Relaxed structures from a DFT study of W(CO)6 adsorbed on Si0.5Ge0.5(100)-(2×1), with one H on each dimer atom

They can include metastable forms and reference structures, such as a clean host or a free molecule. Learned potentials proposed many of the starting structures, and made any amorphous part.

A slab (C6Ge28H24O6Si28W), relaxed in r2SCAN+rVV10 with the first 32 atoms held:
93
Lattice="11.0667 0 0 0 11.0667 0 0 0 32" pbc="T T F"
H 3.598 0.842 5.015
H 9.121 0.841 5.006
H 4.704 1.916 5.021
H 10.257 1.954 5.036
H 0.807 3.582 5.037
H 6.372 3.599 5.017
H 1.93 4.685 5.029
H 7.483 4.721 5.046
H 9.133 6.326 5.044
H 3.584 6.371 5
H 4.724 7.489 5.036
H 10.237 7.505 5.044
H 0.831 9.102 5.049
H 6.342 9.119 5.042
H 1.928 10.234 5.017
H 7.467 10.225 5.018
Ge 2.767 0 5.959
Ge 8.3 0 5.959
Si 0 2.767 5.959
Ge 5.533 2.767 5.959
Ge 2.767 5.533 5.959
Si 8.3 5.533 5.959
Si 0 8.3 5.959
Si 5.533 8.3 5.959
Si 1.383 1.383 7.343
Ge 6.917 1.383 7.343
Si 4.15 4.15 7.343
Ge 9.683 4.15 7.343
Si 1.383 6.917 7.343
Si 6.917 6.917 7.343
Ge 4.15 9.683 7.343
Ge 9.683 9.683 7.343
Si 2.725 2.806 8.674
Si 0.05 5.512 8.703
Ge 5.533 5.535 8.721
Ge 2.754 8.278 8.742
Si 8.258 8.303 8.688
Si 5.55 11.046 8.714
Ge 11.065 0.045 8.761
Ge 8.332 2.741 8.787
Ge 4.118 1.382 9.984
Ge 9.664 6.9 9.985
Si 1.368 4.128 10.134
Si 6.934 4.165 10.059
Si 1.397 9.701 10.056
Si 9.715 1.398 10.229
Ge 4.163 6.921 10.223
Ge 6.905 9.665 10.17
Ge 5.535 2.775 11.36
Si 8.279 5.546 11.358
Ge 11.053 8.323 11.36
Si 2.771 11.056 11.358
Si 0.037 2.765 11.578
Ge 2.73 5.493 11.614
Si 5.537 8.306 11.646
Ge 8.34 11.058 11.633
Si 1.458 1.289 12.819
Ge 9.634 4.237 12.848
Si 6.992 6.843 12.85
Si 4.086 9.778 12.844
Ge 6.828 1.437 12.927
Ge 4.223 4.074 12.943
Ge 1.284 6.982 12.925
Si 9.78 9.607 12.907
Si 4.993 0.466 14.112
Ge 3.257 2.178 14.142
Si 6.073 5.065 14.095
Si 10.521 6.05 14.131
Ge 8.806 7.783 14.12
Ge 2.256 8.882 14.108
Si 0.504 10.596 14.067
Ge 7.783 3.317 14.155
H 5.342 0.084 15.509
H 5.728 5.463 15.491
H 10.84 5.656 15.534
H 0.166 11 15.464
H 2.834 2.504 15.582
H 8.183 2.982 15.601
H 8.412 8.149 15.557
H 2.642 8.541 15.556
O 2.59 5.374 15.885
O 5.671 8.441 16.022
C 3.116 5.89 16.761
C 5.119 7.879 16.852
O 6.331 4.559 18.291
C 5.533 5.377 18.28
W 4.095 6.838 18.285
C 2.653 8.294 18.343
O 1.848 9.103 18.393
C 3.031 5.762 19.667
C 5.12 7.815 19.768
O 2.432 5.158 20.43
O 5.695 8.363 20.588

A slab (C6Ge28H24O6Si28W), relaxed in r2SCAN+rVV10 with the first 32 atoms held:
93
Lattice="11.0667 0 0 0 11.0667 0 0 0 32" pbc="T T F"
H 3.598 0.842 5.015
H 9.121 0.841 5.006
H 4.704 1.916 5.021
H 10.257 1.954 5.036
H 0.807 3.582 5.037
H 6.372 3.599 5.017
H 1.93 4.685 5.029
H 7.483 4.721 5.046
H 9.133 6.326 5.044
H 3.584 6.371 5
H 4.724 7.489 5.036
H 10.237 7.505 5.044
H 0.831 9.102 5.049
H 6.342 9.119 5.042
H 1.928 10.234 5.017
H 7.467 10.225 5.018
Ge 2.767 0 5.959
Ge 8.3 0 5.959
Si 0 2.767 5.959
Ge 5.533 2.767 5.959
Ge 2.767 5.533 5.959
Si 8.3 5.533 5.959
Si 0 8.3 5.959
Si 5.533 8.3 5.959
Si 1.383 1.383 7.343
Ge 6.917 1.383 7.343
Si 4.15 4.15 7.343
Ge 9.683 4.15 7.343
Si 1.383 6.917 7.343
Si 6.917 6.917 7.343
Ge 4.15 9.683 7.343
Ge 9.683 9.683 7.343
Si 2.725 2.806 8.675
Si 0.049 5.513 8.703
Ge 5.534 5.534 8.72
Ge 2.754 8.278 8.741
Si 8.257 8.303 8.689
Si 5.55 11.046 8.715
Ge 11.064 0.045 8.76
Ge 8.333 2.74 8.786
Ge 4.119 1.382 9.985
Ge 9.663 6.9 9.987
Si 1.368 4.128 10.134
Si 6.934 4.164 10.058
Si 1.396 9.702 10.055
Si 9.714 1.397 10.229
Ge 4.165 6.921 10.221
Ge 6.905 9.665 10.172
Ge 5.537 2.774 11.361
Si 8.278 5.543 11.358
Ge 11.052 8.327 11.361
Si 2.77 11.054 11.357
Si 0.036 2.763 11.577
Ge 2.731 5.493 11.611
Si 5.538 8.305 11.647
Ge 8.34 11.057 11.636
Si 1.457 1.288 12.817
Ge 9.633 4.235 12.847
Si 4.079 9.772 12.845
Ge 6.832 1.439 12.931
Ge 4.227 4.077 12.94
Si 6.986 6.835 12.85
Ge 1.288 6.987 12.921
Si 9.783 9.611 12.912
Si 4.986 0.47 14.095
Ge 3.252 2.186 14.139
Si 6.068 5.066 14.112
Si 10.532 6.043 14.128
Ge 8.811 7.773 14.104
Ge 2.257 8.878 14.123
Si 0.511 10.594 14.069
Ge 7.78 3.323 14.156
H 5.335 0.072 15.49
H 5.728 5.443 15.514
H 10.866 5.653 15.529
H 8.398 8.138 15.538
H 0.189 11.003 15.467
H 2.833 2.522 15.579
H 8.185 3.002 15.603
H 2.622 8.541 15.576
O 5.367 8.15 15.926
O 8.449 0.157 15.986
C 5.901 8.68 16.788
C 7.902 10.675 16.828
C 5.441 0.048 18.305
O 4.635 0.858 18.327
O 9.137 7.397 18.344
C 8.332 8.207 18.314
W 6.886 9.661 18.286
C 5.831 8.611 19.696
C 7.908 10.675 19.747
O 5.238 8.02 20.472
O 8.482 0.176 20.555

A slab (C6Ge28H24O6Si28W), relaxed in r2SCAN+rVV10 with the first 32 atoms held:
93
Lattice="11.0667 0 0 0 11.0667 0 0 0 32" pbc="T T F"
H 3.598 0.842 5.015
H 9.121 0.841 5.006
H 4.704 1.916 5.021
H 10.257 1.954 5.036
H 0.807 3.582 5.037
H 6.372 3.599 5.017
H 1.93 4.685 5.029
H 7.483 4.721 5.046
H 9.133 6.326 5.044
H 3.584 6.371 5
H 4.724 7.489 5.036
H 10.237 7.505 5.044
H 0.831 9.102 5.049
H 6.342 9.119 5.042
H 1.928 10.234 5.017
H 7.467 10.225 5.018
Ge 2.767 0 5.959
Ge 8.3 0 5.959
Si 0 2.767 5.959
Ge 5.533 2.767 5.959
Ge 2.767 5.533 5.959
Si 8.3 5.533 5.959
Si 0 8.3 5.959
Si 5.533 8.3 5.959
Si 1.383 1.383 7.343
Ge 6.917 1.383 7.343
Si 4.15 4.15 7.343
Ge 9.683 4.15 7.343
Si 1.383 6.917 7.343
Si 6.917 6.917 7.343
Ge 4.15 9.683 7.343
Ge 9.683 9.683 7.343
Si 2.724 2.807 8.675
Si 0.05 5.512 8.703
Ge 5.533 5.534 8.72
Ge 2.753 8.278 8.741
Si 8.258 8.303 8.689
Si 5.549 11.047 8.715
Ge 11.064 0.046 8.76
Ge 8.333 2.74 8.786
Ge 4.116 1.384 9.986
Ge 9.665 6.898 9.986
Si 1.366 4.127 10.137
Si 6.934 4.163 10.058
Si 1.396 9.703 10.055
Si 9.716 1.399 10.23
Ge 4.162 6.919 10.22
Ge 6.906 9.667 10.169
Ge 5.535 2.776 11.362
Si 8.279 5.542 11.357
Ge 11.054 8.325 11.359
Si 2.766 11.058 11.358
Si 0.036 2.764 11.585
Ge 2.729 5.491 11.614
Si 5.537 8.306 11.639
Ge 8.342 11.06 11.634
Si 1.454 1.285 12.829
Si 6.988 6.839 12.84
Si 4.082 9.774 12.835
Ge 6.83 1.439 12.929
Ge 4.228 4.08 12.945
Ge 9.628 4.234 12.854
Ge 1.29 6.989 12.924
Si 9.782 9.609 12.908
Si 5 0.453 14.107
Ge 3.269 2.173 14.13
Si 6.066 5.079 14.11
Si 10.517 6.06 14.114
Ge 8.794 7.788 14.116
Ge 2.267 8.877 14.121
Si 0.511 10.584 14.072
Ge 7.769 3.326 14.159
H 5.346 0.046 15.501
H 5.741 5.488 15.507
H 10.856 5.669 15.512
H 8.377 8.151 15.55
H 0.171 10.965 15.473
H 2.855 2.514 15.571
H 8.147 2.989 15.609
H 2.661 8.554 15.57
O 2.91 5.696 15.944
O 10.904 2.631 15.964
C 0.366 3.182 16.816
C 2.363 5.174 16.803
W 1.347 4.205 18.29
C 10.97 5.661 18.273
O 10.169 6.476 18.28
O 3.615 1.963 18.428
C 2.801 2.762 18.367
C 0.288 3.196 19.727
C 2.362 5.268 19.719
O 10.759 2.627 20.518
O 2.931 5.865 20.51
